Relaxed structures from a DFT study of interstitial H near the interface of SiO2 on Si0.75Ge0.25(110) strained to Si

They can include metastable forms and reference structures, such as a clean host or a free molecule. Learned potentials proposed many of the starting structures, and made any amorphous part.

A periodic cell (Ge24H7O73Si128, net moment 1 μB), relaxed in r2SCAN:
232
Lattice="10.8886 0 0 0 11.5491 0 -0.1192 0.8476 31.2664" pbc="T T T"
Si 1.535 4.104 0.535
Si 1.534 0.318 0.6
Si 7.978 2.162 0.639
Si 7.978 6.081 0.629
Si 1.458 7.903 0.631
Si 2.865 6.052 0.657
Si 2.742 9.869 0.678
Si 2.928 2.21 0.775
Si 6.726 8.041 0.838
Si 8.086 9.941 0.802
Si 6.652 0.224 0.869
Si 6.709 4.136 0.863
Si 9.604 2.201 2.398
Si 0.063 4.141 2.444
Si 0.058 0.284 2.49
Si 9.509 6.027 2.458
Ge 0.029 7.952 2.568
Si 9.557 9.927 2.612
Si 4.003 6.076 2.701
Si 3.976 9.904 2.681
Si 5.347 0.227 2.792
Si 4.077 2.19 2.793
Ge 5.388 4.172 2.815
Ge 5.393 8.004 2.781
H 7.093 2.174 2.933
Si 8.028 2.188 4.213
Si 1.253 0.27 4.54
Si 1.299 4.162 4.487
Si 8.214 6.056 4.492
Si 6.771 0.224 4.638
Ge 2.625 2.2 4.636
Si 2.667 6.056 4.607
Si 1.295 7.946 4.617
Ge 2.648 9.896 4.635
Ge 8.2 9.879 4.599
Si 6.844 4.177 4.669
Si 6.82 7.941 4.661
Si 10.825 0.253 6.481
Ge 9.423 2.175 6.453
Ge 10.848 4.146 6.47
Si 4.08 6.045 6.506
Si 9.496 6.096 6.467
Si 5.453 0.247 6.577
Ge 4.079 2.206 6.586
Si 5.47 4.147 6.566
Si -0.025 7.982 6.558
Si 5.436 7.97 6.569
Si 4.076 9.892 6.565
Si 9.51 9.884 6.583
Ge 8.119 6.059 8.423
Ge 1.322 0.276 8.456
Si 6.783 0.262 8.502
Si 2.695 2.219 8.521
Si 8.113 2.188 8.465
Si 1.318 4.099 8.469
Si 6.767 4.102 8.504
Ge 2.706 6.044 8.469
Si 1.332 7.994 8.483
Si 6.746 8.004 8.524
Si 2.722 9.876 8.495
Si 8.141 9.897 8.499
Si 9.48 2.187 10.393
Si -0.02 4.084 10.406
Si 4.063 6.082 10.43
Ge 9.535 6.061 10.4
Si 0.01 8.017 10.436
Si 9.507 9.898 10.415
Si 10.845 11.82 10.433
Si 3.999 2.202 10.464
Ge 5.405 4.124 10.465
Si 5.416 7.986 10.472
Si 4.021 9.867 10.466
Ge 5.395 11.815 10.451
Si 8.124 2.192 12.324
Si 2.67 2.187 12.396
Si 1.31 4.101 12.352
Si 6.772 4.093 12.419
Ge 2.669 6.064 12.356
Ge 8.125 6.053 12.386
Si 1.3 8.019 12.412
Si 6.732 7.993 12.432
Si 2.699 9.9 12.419
Ge 8.153 9.898 12.386
Si 1.335 11.805 12.358
Si 6.766 11.834 12.405
Si 4.048 2.171 14.308
Ge 9.512 2.217 14.256
Si 5.418 4.072 14.339
Si 0 4.152 14.299
Ge 4.092 6.066 14.337
Si 9.52 6.064 14.311
Ge 0.007 11.781 14.349
Si 5.411 11.826 14.328
Si -0.036 7.98 14.359
Si 5.419 8.033 14.395
Si 4.024 9.92 14.391
Si 9.477 9.865 14.376
Si 1.448 4.1 16.16
Ge 8.073 6.054 16.205
Si 2.769 2.168 16.267
Ge 8.195 2.194 16.277
Si 6.733 4.091 16.277
Si 2.721 6.035 16.272
Si 8.073 9.909 16.265
Si 1.344 11.848 16.339
Si 6.749 11.828 16.26
Ge 1.299 7.973 16.369
Si 6.686 8.018 16.391
Si 2.704 9.923 16.381
Si 0.184 4.195 18.082
Si 9.512 5.941 18.063
Si 4.104 2.179 18.22
Si 9.66 2.326 18.189
Si 5.434 4.108 18.248
Si 4.027 5.991 18.213
Si 9.405 9.969 18.175
Si 5.447 11.798 18.217
Si 10.661 7.975 18.26
Si -0.04 11.811 18.269
Si 5.285 7.945 18.371
Si 3.999 9.973 18.384
H 3.179 2.166 19.394
O 8.617 2.753 19.395
O 8.588 5.507 19.366
O 1.042 4.338 19.501
O 6.432 11.74 19.539
O 6.376 4.107 19.611
O 3.094 5.995 19.571
O 8.518 10.102 19.564
O 0.852 11.583 19.636
O 6.101 7.677 19.801
O 3.124 10.27 19.763
Si 7.956 4.13 19.948
Si 1.907 5.341 20.443
Si 0.274 7.928 20.543
Si 7.422 10.866 20.468
Si 1.773 10.65 20.591
O 1.003 6.549 21.023
O 1.076 9.257 21.017
H 9.837 7.966 21.19
Si 6.109 8.196 21.329
O 6.642 9.725 21.31
O 8.275 4.133 21.506
O 8.092 11.899 21.513
O 2.509 4.518 21.684
O 4.627 8.221 22
O 1.981 11.47 21.956
O 6.991 7.222 22.299
O 3.123 2.109 22.596
O 4.968 4.001 22.585
Si 3.374 3.7 22.748
Si 7.714 0.847 23.006
O 6.625 2.031 23.003
Si 8.742 4.612 22.955
O 9.197 6.175 23.017
Si 2.106 0.987 23.163
O 9.989 3.732 23.455
Si 8.108 7.286 23.49
O 0.73 1.7 23.634
Si 6.102 3.43 23.608
Si 4.448 8.344 23.607
O 8.421 8.881 23.661
O 9.052 1.286 23.77
O 7.389 4.388 23.839
O 7.026 11.18 23.786
O 3.203 9.281 23.98
Si 10.232 2.3 24.177
O 4.132 6.868 24.218
O 5.822 8.94 24.244
O 2.951 4.062 24.28
Si 7.231 9.727 24.413
O 2.699 11.781 24.472
O 0.788 10.088 24.833
H 0.36 9.231 24.871
Si 2.388 10.27 24.975
O 5.36 3.279 25.05
O 7.835 6.862 25.051
Si 3.915 3.806 25.569
O 10.145 2.541 25.784
Si 3.628 6.705 25.755
O 2.025 6.967 25.858
O 7.591 9.94 25.975
O 10.309 7.168 26.107
O 9.095 4.892 26.328
O 4.022 5.241 26.322
Si 8.829 6.487 26.279
H 6.664 0.728 26.47
O 3.288 2.686 26.53
O 2.867 10.02 26.508
O 4.392 7.855 26.581
Si 9.478 3.446 26.949
Si 0.817 7.042 26.928
Si 6.767 10.916 26.993
O 5.309 10.292 27.199
Si 4.079 9.28 27.285
O 8.136 2.809 27.607
O 8.168 7.05 27.637
O 1.389 1.316 27.785
O 0.882 5.766 27.89
O 1.009 8.316 27.89
Si 2.666 2.286 27.953
O 10.486 3.588 28.212
O 7.481 10.925 28.443
O 9.875 12.058 28.55
O 2.188 3.638 28.715
O 9.678 9.457 28.69
Si 0.803 4.466 28.823
O 3.859 8.887 28.845
O 3.744 1.487 28.864
O 7.386 4.961 28.907
O 5.931 2.847 29.047
Si 7.455 3.362 28.973
Si 7.443 6.559 28.988
Si 0.551 12.14 28.957
O 5.939 7.162 29.068
Si 0.348 9.2 29.051
O 1.114 10.627 29.125
Si 8.937 10.844 29.088
Si 4.786 8.001 29.843
Si 4.82 2.077 29.918
O 8.299 2.917 30.293
O 8.331 6.982 30.29
O 0.684 1.351 30.385
O 0.561 4.865 30.373
O 0.45 8.531 30.518
O 3.815 6.989 30.656
O 8.872 10.922 30.696
O 5.547 0.931 30.794
O 5.54 9.017 30.847
H 3.59 10.718 30.824
O 4.025 3.075 30.914
H 5.629 5.014 30.998

A periodic cell (Ge24H7O73Si128, charge -1), relaxed in r2SCAN:
232
Lattice="10.8886 0 0 0 11.5491 0 -0.1192 0.8476 31.2664" pbc="T T T"
Si 8.031 2.162 0.489
Si 1.567 4.135 0.492
Si 1.565 0.303 0.571
Si 7.989 6.064 0.622
Si 2.928 2.218 0.733
Si 2.916 6.053 0.653
Si 1.496 7.906 0.669
Si 2.792 9.868 0.674
Si 6.685 0.253 0.822
Si 6.743 4.106 0.832
Si 6.755 8.04 0.848
Si 8.098 9.947 0.809
Si 9.829 2.222 1.901
Si 0.091 0.295 2.429
Si 0.1 4.165 2.371
Si 9.517 6.021 2.455
Ge 0.02 7.97 2.568
Si 9.564 9.963 2.615
Si 4.056 6.027 2.706
Si 4.019 9.916 2.688
Si 5.379 0.267 2.755
Si 4.053 2.181 2.763
Ge 5.439 4.097 2.802
Ge 5.41 7.989 2.787
H 8.82 2.21 3.409
Si 1.221 0.292 4.535
Si 1.264 4.162 4.473
Si 8.21 6.024 4.494
Ge 2.611 2.21 4.628
Si 2.668 6.043 4.591
Si 1.306 7.95 4.603
Ge 2.642 9.922 4.626
Ge 8.185 9.917 4.596
Si 6.717 0.255 4.674
Si 6.802 4.154 4.725
Si 6.837 7.94 4.669
Si 7.989 2.177 4.802
Si 10.847 0.248 6.518
Ge -0.025 4.138 6.502
Si 4.035 6.063 6.529
Si 9.496 6.079 6.469
Si 10.856 7.978 6.546
Si 5.4 0.234 6.592
Ge 4.053 2.213 6.592
Ge 9.461 2.164 6.624
Si 5.415 4.176 6.592
Si 5.418 7.973 6.567
Si 4.036 9.883 6.59
Si 9.506 9.892 6.579
Ge 8.109 6.059 8.429
Ge 1.321 0.263 8.489
Si 6.772 0.265 8.501
Si 2.679 2.216 8.537
Si 1.308 4.1 8.502
Si 6.753 4.104 8.51
Ge 2.673 6.058 8.498
Si 1.29 7.995 8.505
Si 6.733 8.005 8.525
Si 2.697 9.858 8.525
Si 8.133 9.898 8.5
Si 8.109 2.192 8.558
Si -0.035 4.081 10.432
Si 4.051 6.083 10.442
Ge 9.514 6.053 10.416
Si 9.487 9.902 10.429
Si 3.992 2.196 10.471
Si 9.462 2.186 10.472
Ge 5.395 4.122 10.474
Si -0.022 8.014 10.456
Si 5.412 7.982 10.484
Si 4.014 9.856 10.482
Ge 5.387 11.807 10.458
Si 10.831 11.82 10.463
Si 2.66 2.183 12.406
Si 8.111 2.184 12.385
Si 1.297 4.096 12.371
Si 6.757 4.087 12.435
Ge 8.11 6.045 12.403
Ge 2.654 6.06 12.368
Si 1.284 8.015 12.423
Si 6.724 7.988 12.445
Si 2.687 9.895 12.433
Ge 8.139 9.898 12.404
Si 1.323 11.801 12.378
Si 6.75 11.829 12.424
Si 4.033 2.167 14.32
Ge 9.5 2.212 14.306
Si -0.008 4.146 14.323
Ge 4.077 6.064 14.35
Si 9.511 6.057 14.325
Si 5.395 11.82 14.343
Si 5.402 4.069 14.351
Si -0.048 7.976 14.372
Si 5.408 8.028 14.405
Si 4.01 9.913 14.404
Si 9.467 9.862 14.39
Ge 0 11.776 14.371
Si 1.438 4.096 16.183
Ge 8.066 6.048 16.221
Si 2.757 2.163 16.279
Ge 8.182 2.19 16.321
Si 6.721 4.088 16.287
Si 2.711 6.032 16.287
Si 8.065 9.905 16.279
Si 6.738 11.823 16.274
Ge 1.287 7.967 16.383
Si 6.679 8.013 16.396
Si 2.694 9.916 16.393
Si 1.336 11.842 16.359
Si 0.177 4.189 18.103
Si 9.503 5.935 18.081
Si 4.092 2.174 18.23
Si 9.65 2.321 18.221
Si 4.018 5.99 18.222
Si 9.398 9.966 18.188
Si 5.436 11.794 18.228
Si 5.421 4.104 18.25
Si 10.653 7.969 18.277
Si -0.046 11.807 18.285
Si 5.283 7.94 18.369
Si 3.993 9.964 18.388
H 3.174 2.161 19.409
O 8.629 2.751 19.448
O 8.583 5.502 19.388
O 1.035 4.336 19.526
O 6.367 4.095 19.61
O 3.088 6 19.583
O 8.513 10.105 19.581
O 6.421 11.742 19.553
O 0.843 11.575 19.655
O 6.111 7.68 19.796
O 3.117 10.252 19.769
Si 7.942 4.128 19.965
Si 1.907 5.341 20.457
Si 7.415 10.87 20.478
Si 0.272 7.923 20.558
Si 1.772 10.64 20.598
O 1.003 6.547 21.045
O 1.072 9.252 21.038
H 9.838 7.962 21.21
Si 6.116 8.193 21.323
O 6.636 9.727 21.32
O 8.213 4.149 21.531
O 8.083 11.904 21.525
O 2.524 4.519 21.693
O 4.635 8.206 21.996
O 2.001 11.467 21.956
O 7.006 7.218 22.286
O 3.144 2.109 22.6
O 4.984 4.005 22.606
Si 3.389 3.701 22.758
Si 7.721 0.848 23.022
O 6.633 2.034 23.037
Si 8.736 4.611 22.965
O 9.206 6.169 23.019
Si 2.123 0.987 23.159
O 9.993 3.722 23.417
Si 8.124 7.293 23.474
O 0.744 1.703 23.616
Si 6.112 3.434 23.639
Si 4.467 8.337 23.604
O 8.44 8.889 23.628
O 9.068 1.28 23.775
O 7.036 11.181 23.802
O 7.404 4.384 23.882
O 3.227 9.282 23.977
Si 10.247 2.303 24.162
O 4.157 6.862 24.219
O 5.846 8.93 24.229
O 2.954 4.06 24.286
Si 7.253 9.718 24.403
O 2.704 11.778 24.47
O 0.799 10.074 24.807
H 0.368 9.221 24.889
O 7.848 6.889 25.039
Si 2.397 10.264 24.967
O 5.359 3.286 25.073
Si 3.907 3.805 25.584
O 10.176 2.569 25.763
Si 3.636 6.711 25.752
O 2.036 6.993 25.82
O 7.631 9.905 25.962
O 10.324 7.221 26.084
O 9.146 4.93 26.285
O 4.008 5.245 26.33
Si 8.854 6.519 26.262
O 3.276 2.674 26.527
O 2.862 10.015 26.502
H 6.783 12.261 26.499
O 4.397 7.862 26.58
Si 9.476 3.473 26.913
Si 0.832 7.031 26.898
Si 6.814 10.883 26.986
O 5.32 10.32 27.101
Si 4.099 9.301 27.265
O 8.085 2.852 27.472
O 8.196 7.06 27.626
O 1.36 1.284 27.74
O 0.883 5.694 27.767
Si 2.635 2.25 27.938
O 1.049 8.247 27.925
O 10.435 3.589 28.218
O 7.49 10.814 28.45
O 9.871 11.995 28.531
O 2.15 3.598 28.697
O 9.711 9.395 28.707
Si 7.363 3.369 28.834
Si 0.785 4.459 28.79
O 7.307 4.972 28.815
O 3.912 8.953 28.832
O 3.696 1.443 28.86
O 5.838 2.85 28.896
Si 0.551 12.095 28.93
Si 7.439 6.562 28.961
O 5.959 7.215 29.032
Si 0.385 9.156 29.068
O 1.138 10.59 29.081
Si 8.952 10.776 29.096
Si 4.824 8.053 29.835
Si 4.802 2.076 29.865
O 8.2 2.864 30.119
O 0.707 1.301 30.35
O 0.6 4.949 30.315
O 8.331 6.936 30.272
O 0.502 8.52 30.542
O 3.849 7.048 30.639
O 5.588 0.965 30.732
O 8.89 10.877 30.698
O 5.595 9.052 30.837
H 3.65 10.66 30.832
O 4.03 3.081 30.868
H 5.634 5.038 30.991

A periodic cell (Ge24H7O73Si128, charge -1), relaxed in r2SCAN:
232
Lattice="10.8886 0 0 0 11.5491 0 -0.1192 0.8476 31.2664" pbc="T T T"
Si 1.508 4.103 0.548
Si 1.492 0.326 0.62
Si 7.96 2.185 0.592
Si 7.954 6.073 0.637
Si 2.862 6.041 0.672
Si 1.459 7.897 0.66
Si 2.717 9.88 0.703
Si 2.9 2.209 0.759
Si 6.678 4.134 0.839
Si 6.724 8.046 0.838
Si 8.096 9.933 0.783
Si 6.748 0.246 0.958
H 7.833 0.405 2.399
Si 9.469 2.18 2.434
Si -0.007 0.301 2.495
Si 0.015 4.099 2.455
Si 9.504 6.015 2.457
Ge 0.015 7.948 2.581
Si 9.54 9.92 2.595
Si 4.032 6.05 2.708
Si 3.966 9.91 2.694
Si 5.308 0.25 2.762
Si 4.018 2.178 2.787
Ge 5.391 4.115 2.808
Ge 5.393 8.004 2.785
Si 8.154 2.196 4.444
Si 1.226 0.273 4.532
Si 1.279 4.169 4.482
Si 8.192 6.044 4.479
Si 6.777 0.297 4.553
Ge 2.598 2.205 4.649
Si 2.671 6.048 4.603
Si 1.297 7.934 4.615
Ge 2.629 9.898 4.638
Ge 8.176 9.913 4.571
Si 6.852 4.128 4.657
Si 6.823 7.951 4.663
Si 10.832 0.248 6.497
Si 5.475 0.251 6.536
Ge 9.447 2.176 6.467
Ge 10.859 4.151 6.487
Si 4.08 6.041 6.504
Si 9.484 6.085 6.457
Si 10.846 7.979 6.544
Ge 4.076 2.193 6.584
Si 5.459 4.139 6.551
Si 5.428 7.973 6.56
Si 4.079 9.905 6.556
Si 9.493 9.89 6.56
Ge 8.111 6.059 8.415
Ge 1.333 0.266 8.457
Si 6.777 0.264 8.483
Si 2.696 2.217 8.521
Si 8.118 2.185 8.463
Si 1.327 4.104 8.472
Si 6.766 4.096 8.487
Ge 2.706 6.049 8.466
Si 1.325 7.996 8.47
Si 6.741 8.007 8.516
Si 2.729 9.873 8.49
Si 8.138 9.9 8.488
Si 9.48 2.184 10.389
Si -0.019 4.083 10.404
Si 4.067 6.083 10.423
Ge 9.534 6.058 10.389
Si 0.008 8.016 10.427
Si 9.505 9.898 10.406
Si -0.041 11.817 10.429
Ge 5.399 11.813 10.441
Si 4.001 2.198 10.46
Ge 5.407 4.121 10.453
Si 5.421 7.985 10.471
Si 4.026 9.862 10.462
Si 8.126 2.189 12.319
Si 1.31 4.098 12.349
Ge 2.67 6.061 12.35
Si 2.672 2.184 12.393
Si 6.772 4.091 12.408
Ge 8.128 6.049 12.379
Si 1.3 8.016 12.404
Si 6.736 7.989 12.43
Si 2.701 9.896 12.414
Ge 8.155 9.896 12.382
Si 1.336 11.802 12.353
Si 6.766 11.831 12.4
Si 4.048 2.168 14.304
Ge 9.512 2.213 14.252
Si 0.002 4.148 14.299
Si 5.419 4.069 14.331
Ge 4.091 6.062 14.332
Si 9.521 6.059 14.307
Ge 0.009 11.777 14.345
Si 5.413 11.822 14.324
Si -0.035 7.976 14.353
Si 5.421 8.028 14.393
Si 4.025 9.915 14.387
Si 9.477 9.861 14.372
Si 1.448 4.095 16.162
Ge 8.076 6.049 16.203
Si 2.77 2.163 16.263
Ge 8.197 2.19 16.274
Si 6.734 4.087 16.269
Si 2.722 6.03 16.27
Si 8.074 9.904 16.263
Si 1.344 11.844 16.336
Si 6.75 11.823 16.257
Ge 1.299 7.968 16.364
Si 6.686 8.013 16.389
Si 2.705 9.918 16.377
Si 0.188 4.19 18.085
Si 9.513 5.934 18.064
Si 4.105 2.174 18.215
Si 9.66 2.323 18.187
Si 5.436 4.103 18.238
Si 4.026 5.984 18.212
Si 9.404 9.966 18.173
Si 5.448 11.793 18.213
Si 10.66 7.971 18.256
Si -0.04 11.808 18.263
Si 5.285 7.939 18.368
Si 3.998 9.968 18.38
H 3.185 2.163 19.394
O 8.621 2.748 19.4
O 8.592 5.502 19.37
O 1.042 4.331 19.509
O 6.428 11.734 19.539
O 6.376 4.102 19.603
O 3.103 5.979 19.577
O 8.52 10.101 19.566
O 0.851 11.58 19.632
O 6.101 7.67 19.8
O 3.125 10.267 19.761
Si 7.954 4.125 19.946
Si 1.91 5.335 20.448
Si 0.275 7.924 20.536
Si 7.42 10.862 20.467
Si 1.773 10.647 20.585
O 1.007 6.549 21.02
O 1.076 9.254 21.011
H 9.841 7.961 21.188
Si 6.108 8.188 21.328
O 6.64 9.718 21.308
O 8.254 4.129 21.508
O 8.085 11.897 21.514
O 2.504 4.522 21.701
O 4.626 8.211 21.998
O 1.977 11.468 21.95
O 6.992 7.214 22.296
O 3.114 2.108 22.591
O 4.962 3.997 22.598
Si 3.368 3.696 22.763
Si 7.707 0.842 23.009
O 6.619 2.027 23.01
Si 8.733 4.605 22.955
O 9.195 6.166 23.01
Si 2.099 0.984 23.159
O 9.982 3.722 23.442
Si 8.112 7.282 23.486
O 0.721 1.694 23.629
Si 6.097 3.424 23.621
Si 4.448 8.336 23.607
O 8.422 8.879 23.643
O 9.046 1.279 23.772
O 7.385 4.382 23.847
O 7.018 11.172 23.782
O 3.209 9.282 23.977
Si 10.225 2.296 24.178
O 4.13 6.861 24.217
O 5.827 8.926 24.235
O 2.946 4.042 24.297
Si 7.233 9.718 24.405
O 2.694 11.777 24.464
O 0.788 10.082 24.815
H 0.349 9.238 24.943
O 7.847 6.865 25.049
Si 2.387 10.266 24.972
O 5.356 3.269 25.061
Si 3.911 3.794 25.591
O 10.138 2.546 25.78
Si 3.624 6.7 25.755
O 2.02 6.955 25.845
O 7.602 9.923 25.962
O 10.312 7.184 26.123
O 9.111 4.904 26.328
O 4.024 5.239 26.323
Si 8.833 6.497 26.291
O 2.859 10.018 26.504
H 6.707 12.263 26.486
O 3.293 2.682 26.562
O 4.38 7.856 26.578
Si 0.826 7.03 26.934
Si 9.475 3.451 26.952
Si 6.782 10.893 26.992
O 5.308 10.293 27.155
Si 4.076 9.285 27.283
O 8.125 2.823 27.593
O 8.156 7.063 27.636
O 1.397 1.308 27.805
O 0.888 5.738 27.868
O 1.051 8.29 27.904
Si 2.679 2.271 27.993
O 10.489 3.577 28.209
O 7.492 10.854 28.438
O 9.876 12.019 28.531
O 2.185 3.626 28.74
O 9.711 9.416 28.661
Si 0.8 4.456 28.832
O 7.301 4.975 28.831
O 3.857 8.914 28.842
O 3.756 1.469 28.892
Si 7.436 3.381 28.959
Si 7.41 6.564 28.979
Si 0.546 12.122 28.965
O 5.937 2.814 29.072
O 5.919 7.197 29.057
Si 0.375 9.177 29.061
O 1.124 10.613 29.124
Si 8.954 10.791 29.076
Si 4.763 8.014 29.853
Si 4.84 2.033 29.971
O 8.341 3.022 30.259
O 8.302 6.947 30.287
O 0.65 1.329 30.392
O 0.548 4.885 30.368
O 0.47 8.514 30.527
O 3.777 6.993 30.635
O 8.9 10.846 30.677
H 3.555 10.744 30.84
O 5.566 0.914 30.853
O 4.014 3.062 30.92
O 5.504 9.017 30.871
H 5.583 5.052 30.988

A periodic cell (Ge24H7O73Si128, charge -1), relaxed in r2SCAN:
232
Lattice="10.8886 0 0 0 11.5491 0 -0.1192 0.8476 31.2664" pbc="T T T"
Si 1.483 0.33 0.63
Si 7.918 2.16 0.643
Si 1.482 4.121 0.573
Si 2.916 6.019 0.6
Si 7.959 6.099 0.632
Si 1.538 7.871 0.553
Si 2.72 9.894 0.697
Si 6.575 0.249 0.838
Si 2.872 2.228 0.792
Si 6.689 4.144 0.843
Si 6.691 8.049 0.827
Si 8 9.987 0.78
Si 10.876 0.3 2.508
Si 9.479 2.17 2.457
Si 10.874 4.094 2.458
Si 9.468 5.968 2.455
Ge 0.652 7.068 2.57
H 10.173 8.793 2.557
Si 9.39 10.059 2.63
Si 3.998 6.054 2.692
Si 3.98 9.904 2.692
Si 5.326 0.256 2.793
Si 4.04 2.197 2.796
Ge 5.401 4.145 2.813
Ge 5.388 7.989 2.79
Si 1.235 0.272 4.536
Si 8.148 2.188 4.461
Si 1.282 4.185 4.463
Si 8.205 6.059 4.488
Si 6.744 0.312 4.647
Si 2.708 6.036 4.63
Ge 2.641 9.908 4.641
Ge 8.13 9.935 4.642
Ge 2.598 2.214 4.652
Si 6.863 4.138 4.658
Si 1.354 7.925 4.658
Si 6.816 7.952 4.671
Si 10.85 0.252 6.505
Ge 9.466 2.175 6.474
Ge -0.008 4.149 6.48
Si 4.127 6.021 6.532
Si 9.506 6.088 6.462
Si 5.441 0.268 6.591
Ge 4.074 2.218 6.599
Si 5.501 4.131 6.576
Si -0.024 7.984 6.551
Si 5.44 7.971 6.58
Si 4.084 9.9 6.563
Si 9.514 9.896 6.58
Ge 8.13 6.065 8.421
Ge 1.349 0.271 8.467
Si 6.801 0.274 8.499
Si 2.7 2.23 8.536
Si 8.148 2.187 8.478
Si 1.333 4.115 8.477
Si 6.799 4.093 8.505
Ge 2.729 6.049 8.475
Si 1.339 7.992 8.478
Si 6.76 8.014 8.523
Si 2.735 9.871 8.497
Si 8.157 9.903 8.504
Si 9.507 2.188 10.401
Si -0.004 4.094 10.411
Si 4.079 6.088 10.432
Ge 9.548 6.067 10.397
Si 0.03 8.018 10.439
Si 9.528 9.903 10.417
Si -0.02 11.822 10.442
Ge 5.41 11.819 10.449
Si 4.016 2.207 10.468
Ge 5.424 4.128 10.46
Si 5.435 7.99 10.475
Si 4.038 9.866 10.465
Si 8.14 2.196 12.323
Si 2.688 2.194 12.4
Si 1.326 4.109 12.352
Si 6.787 4.099 12.416
Ge 2.688 6.069 12.36
Ge 8.141 6.059 12.385
Si 1.317 8.024 12.417
Si 6.749 7.998 12.435
Si 2.718 9.903 12.421
Ge 8.171 9.903 12.387
Si 1.357 11.81 12.362
Si 6.782 11.838 12.404
Si 4.064 2.178 14.31
Ge 9.526 2.222 14.256
Si 5.433 4.079 14.338
Si 0.015 4.158 14.298
Ge 4.107 6.074 14.341
Si 9.534 6.07 14.312
Ge 0.024 11.786 14.35
Si 5.427 11.832 14.328
Si -0.02 7.985 14.362
Si 5.435 8.04 14.398
Si 4.04 9.926 14.393
Si 9.493 9.871 14.377
Si 1.462 4.105 16.158
Ge 8.085 6.062 16.205
Si 2.783 2.173 16.269
Ge 8.208 2.2 16.277
Si 6.746 4.098 16.276
Si 2.735 6.04 16.273
Si 8.088 9.915 16.266
Si 6.762 11.834 16.261
Si 1.357 11.854 16.343
Ge 1.313 7.978 16.371
Si 6.699 8.027 16.394
Si 2.718 9.929 16.383
Si 0.192 4.201 18.072
Si 9.522 5.947 18.061
Si 4.118 2.187 18.222
Si 9.67 2.332 18.187
Si 5.449 4.116 18.247
Si 4.037 5.997 18.212
Si 9.416 9.973 18.176
Si 5.459 11.805 18.217
Si 10.673 7.98 18.261
Si -0.03 11.817 18.269
Si 5.295 7.952 18.37
Si 4.008 9.982 18.388
H 3.198 2.173 19.4
O 8.635 2.759 19.403
O 8.607 5.513 19.372
O 1.046 4.348 19.494
O 6.443 11.746 19.543
O 6.391 4.115 19.611
O 3.105 6.004 19.572
O 8.526 10.1 19.567
O 0.857 11.591 19.642
O 6.105 7.679 19.805
O 3.134 10.283 19.771
Si 7.971 4.136 19.949
Si 1.912 5.349 20.434
Si 0.281 7.934 20.542
Si 7.43 10.866 20.467
Si 1.779 10.657 20.593
O 1.012 6.555 21.024
O 1.085 9.262 21.017
H 9.849 7.971 21.2
Si 6.106 8.202 21.33
O 6.644 9.729 21.311
O 8.28 4.14 21.51
O 8.104 11.893 21.517
O 2.509 4.515 21.669
O 4.622 8.233 21.996
O 1.975 11.477 21.963
O 6.982 7.228 22.306
O 3.119 2.112 22.605
O 4.968 3.996 22.568
Si 3.373 3.704 22.738
Si 7.717 0.845 23.005
O 6.629 2.03 22.99
Si 8.736 4.615 22.963
O 9.186 6.179 23.03
Si 2.101 0.991 23.172
O 9.982 3.735 23.468
Si 8.095 7.29 23.501
O 0.727 1.708 23.648
Si 6.096 3.424 23.597
Si 4.436 8.349 23.604
O 8.408 8.885 23.677
O 9.052 1.286 23.771
O 7.378 4.386 23.838
O 7.022 11.185 23.789
O 3.186 9.282 23.976
Si 10.225 2.302 24.191
O 4.122 6.87 24.205
O 5.806 8.951 24.242
O 2.95 4.089 24.261
Si 7.216 9.733 24.424
O 2.696 11.781 24.476
O 0.78 10.099 24.835
H 0.338 9.253 24.927
O 5.344 3.262 25.032
Si 2.382 10.27 24.981
O 7.813 6.861 25.058
Si 3.905 3.81 25.552
Si 3.628 6.701 25.746
O 10.125 2.535 25.796
O 2.025 6.945 25.863
O 7.564 9.947 25.986
O 10.309 7.149 26.051
O 9.073 4.881 26.306
O 4.04 5.24 26.307
Si 8.831 6.479 26.268
H 6.611 0.723 26.47
O 3.244 2.699 26.495
O 2.867 10.013 26.508
O 4.394 7.857 26.559
Si 0.799 7.054 26.911
Si 9.453 3.447 26.958
Si 6.74 10.919 27.011
O 5.294 10.277 27.24
Si 4.065 9.261 27.298
O 8.113 2.813 27.62
O 8.223 7.052 27.642
O 1.353 1.353 27.779
O 0.966 8.368 27.817
Si 2.629 2.324 27.931
O 0.827 5.816 27.919
O 10.462 3.615 28.212
O 7.468 10.955 28.45
O 9.857 12.084 28.556
O 2.163 3.689 28.671
O 9.659 9.486 28.697
O 3.721 1.537 28.826
Si 0.772 4.498 28.835
O 3.825 8.827 28.84
O 7.401 4.976 28.902
Si 7.441 3.376 28.992
Si 7.476 6.573 28.989
O 5.985 7.205 29.02
Si 0.337 9.223 29.022
Si 0.534 12.164 28.959
O 5.907 2.889 29.071
O 1.103 10.651 29.089
Si 8.921 10.872 29.104
Si 4.787 7.949 29.826
Si 4.765 2.124 29.914
O 8.29 2.919 30.304
O 8.348 6.99 30.298
O 0.674 1.36 30.388
O 0.535 4.866 30.385
O 0.475 8.53 30.467
O 3.884 6.846 30.59
O 8.846 10.952 30.707
O 5.454 0.952 30.777
H 3.565 10.802 30.839
O 3.949 3.107 30.901
O 5.472 8.987 30.856
H 5.605 5.005 30.984
